Relaxed structures: R-3m As(0001) on P63/mmc Ti3Al(0001)

7 cells of As(0001) on 3 of Ti3Al(0001), with [41-50] along [1-100]; the film is strained by −0.2% and −0.2% in the plane and +0.9% along its normal. The learned potential PET-MAD placed the film on the substrate, for up to three pairs of terminations. DFT then relaxed up to 6 Å on each side of the interface, with the rest of the substrate held and the rest of the film rigid, and the same atoms of each slab alone.

The interface (Al15As56Ti45), relaxed in r2SCAN+rVV10:
116
Lattice="0 9.9428 0 -8.6107 -4.9714 0 0 0 38.4" pbc="T T F"
Al -2.874 -1.66 7.411
Al -5.745 3.312 7.411
Al -0.004 3.312 7.411
Ti -5.744 -1.764 7.514
Ti -7.267 0.877 7.511
Ti -4.223 0.874 7.518
Ti -1.526 0.877 7.511
Ti -2.873 3.208 7.514
Ti -7.094 5.845 7.518
Ti -4.396 5.848 7.511
Ti -1.353 5.845 7.518
Ti -0.003 8.179 7.514
Ti -8.609 -3.287 9.74
Ti -7.195 -0.84 9.739
Ti -4.283 -0.839 9.742
Ti -1.455 -0.84 9.739
Ti -5.739 1.684 9.74
Ti -7.153 4.133 9.742
Ti -4.325 4.131 9.739
Ti -1.413 4.133 9.742
Ti -2.869 6.656 9.74
Al -5.74 -3.313 9.796
Al -2.869 1.658 9.796
Al 0.001 6.629 9.796
Ti -7.146 -4.126 12.082
Ti -5.74 -1.692 12.082
Al -2.87 -1.657 12.082
Ti -7.205 0.846 12.082
Ti -4.276 0.846 12.082
Ti -1.465 0.846 12.082
Al -5.74 3.314 12.082
Ti -2.87 3.28 12.082
Al 0 3.314 12.082
Ti -4.335 5.817 12.082
Ti -1.405 5.817 12.082
Ti 0 8.251 12.082
Al -8.591 1.641 14.349
Ti -7.166 4.13 14.316
Al -5.708 -3.296 14.406
Ti -7.177 -0.874 14.362
Ti -1.483 -0.838 14.404
Ti -0.048 1.649 14.352
Ti -5.708 1.696 14.386
Al -2.894 1.686 14.436
Ti -1.422 4.149 14.376
Ti -4.313 4.185 14.41
Ti -4.305 -0.799 14.495
Ti -2.862 6.659 14.479
Ti -7.262 -4.178 16.511
Al -0.024 3.274 16.462
Al -5.806 3.366 16.509
Ti -0.001 8.251 16.564
Al -2.89 -1.66 16.711
Ti -7.12 0.766 16.651
Ti -1.558 0.821 16.728
Ti -2.809 3.43 16.746
Ti -1.275 5.804 16.681
Ti -5.802 -1.726 16.782
Ti -4.303 0.945 16.856
Ti -4.311 5.859 16.864
As -6.197 6.252 18.617
As -8.288 -0.5 18.689
As -7.635 2.224 18.652
As -0.882 2.252 18.719
As -4.434 3.008 18.688
As -0.848 9.123 18.81
As -5.776 -0.016 18.927
As -2.537 5.647 18.942
As -4.359 -2.156 19.06
As -3.007 0.406 19.079
As -2.518 3.468 20.16
As -7.659 5.349 20.343
As -0.979 7.06 20.293
As -6.208 3.286 20.417
As -6.732 -2.77 22.666
As -5.515 0.773 22.658
As -1.815 1.483 22.666
As -7.994 3.603 22.687
As -4.285 4.337 22.654
As -0.596 5.045 22.654
As -3.048 7.882 22.661
As -5.1 -1.353 23.965
As -1.41 -0.643 23.965
As -7.561 1.488 23.965
As -3.87 2.198 23.965
As -0.18 2.908 23.965
As -6.331 5.039 23.965
As -2.64 5.749 23.965
As -8.382 -4.194 26.286
As -7.151 -0.643 26.286
As -3.461 0.068 26.286
As -5.921 2.908 26.286
As -2.231 3.619 26.286
As -4.691 6.459 26.286
As -1.001 7.17 26.286
As -6.741 -2.773 27.567
As -5.511 0.777 27.567
As -1.82 1.488 27.567
As -7.971 3.618 27.567
As -4.28 4.329 27.567
As -0.59 5.039 27.567
As -3.05 7.88 27.567
As -5.104 -1.354 29.873
As -1.414 -0.644 29.873
As -7.565 1.487 29.873
As -3.874 2.197 29.873
As -0.184 2.907 29.873
As -6.335 5.038 29.873
As -2.644 5.748 29.873
As -8.385 -4.195 31.168
As -7.155 -0.644 31.168
As -3.464 0.066 31.168
As -5.925 2.907 31.168
As -2.234 3.617 31.168
As -4.694 6.458 31.168
As -1.004 7.168 31.168

The strained slab of R-3m As(0001) alone (As56), relaxed in r2SCAN+rVV10:
56
Lattice="0 9.9428 0 -8.6107 -4.9714 0 0 0 25.6" pbc="T T F"
As -3.818 2.279 6.749
As -2.588 5.827 6.748
As -5.046 -1.271 6.751
As -1.356 -0.563 6.751
As -7.508 1.567 6.75
As -0.126 2.987 6.752
As -6.274 5.12 6.751
As -8.325 -4.115 8.048
As -7.097 -0.562 8.047
As -3.405 0.148 8.048
As -5.867 2.987 8.046
As -2.176 3.697 8.047
As -4.635 6.541 8.047
As -0.95 7.247 8.047
As -6.692 -2.698 10.365
As -5.462 0.853 10.365
As -1.771 1.563 10.366
As -7.923 3.693 10.366
As -4.231 4.404 10.365
As -0.54 5.114 10.365
As -3.002 7.955 10.367
As -5.052 -1.278 11.649
As -1.362 -0.568 11.649
As -7.512 1.563 11.649
As -3.822 2.273 11.649
As -0.132 2.983 11.649
As -6.282 5.114 11.649
As -2.592 5.824 11.649
As -8.333 -4.119 13.97
As -7.103 -0.568 13.97
As -3.413 0.142 13.97
As -5.873 2.983 13.97
As -2.183 3.693 13.97
As -4.643 6.534 13.97
As -0.953 7.244 13.97
As -6.692 -2.699 15.25
As -5.462 0.852 15.25
As -1.772 1.562 15.25
As -7.923 3.693 15.25
As -4.232 4.403 15.25
As -0.542 5.113 15.25
As -3.002 7.954 15.25
As -5.056 -1.28 17.557
As -1.366 -0.569 17.557
As -7.516 1.561 17.557
As -3.826 2.272 17.557
As -0.136 2.982 17.557
As -6.286 5.112 17.557
As -2.596 5.823 17.557
As -8.336 -4.121 18.852
As -7.106 -0.57 18.852
As -3.416 0.14 18.852
As -5.876 2.981 18.852
As -2.186 3.691 18.852
As -4.646 6.532 18.852
As -0.956 7.242 18.852
